Relaxed structures: I41md NbAs(001) on I41md TaAs(001)

1 cell of NbAs(001) on 1 of TaAs(001), with [010] along [010]; the film is strained by −0.5% and −0.5% in the plane and +0.6% along its normal. The learned potential PET-MAD placed the film on the substrate, for up to three pairs of terminations. DFT then relaxed up to 6 Å on each side of the interface, with the rest of the substrate held and the rest of the film rigid, and the same atoms of each slab alone.

The interface (8 As, 4 Nb and 4 Ta atoms), relaxed in r2SCAN+rVV10:
16
Lattice="3.4374 0 0 0 3.4374 0 0 0 34.56" pbc="T T F"
As 0.003 1.709 6.702
Ta 1.725 3.426 7.66
As 0.004 3.435 9.665
Ta 1.722 1.717 10.647
As 1.722 3.436 12.597
Ta 0.004 1.718 13.571
As 1.722 1.718 15.5
Ta 0.004 0 16.45
Nb 1.723 1.719 18.287
As 0.004 0.001 19.246
Nb 0.004 1.72 21.194
As 1.723 0.001 22.179
Nb 0.004 0.002 24.147
As 1.721 1.72 25.128
Nb 1.719 0.005 27.129
As 0 1.721 28.064

The strained slab of I41md NbAs(001) alone (4 As and 4 Nb atoms), relaxed in r2SCAN+rVV10:
8
Lattice="3.4374 0 0 0 3.4374 0 0 0 23.04" pbc="T T F"
Nb 1.726 1.727 6.618
As 0.008 0.008 7.42
Nb 0.008 1.727 9.402
As 1.727 0.008 10.388
Nb 0.009 0.009 12.354
As 1.725 1.727 13.335
Nb 1.723 0.012 15.336
As 0.004 1.728 16.271
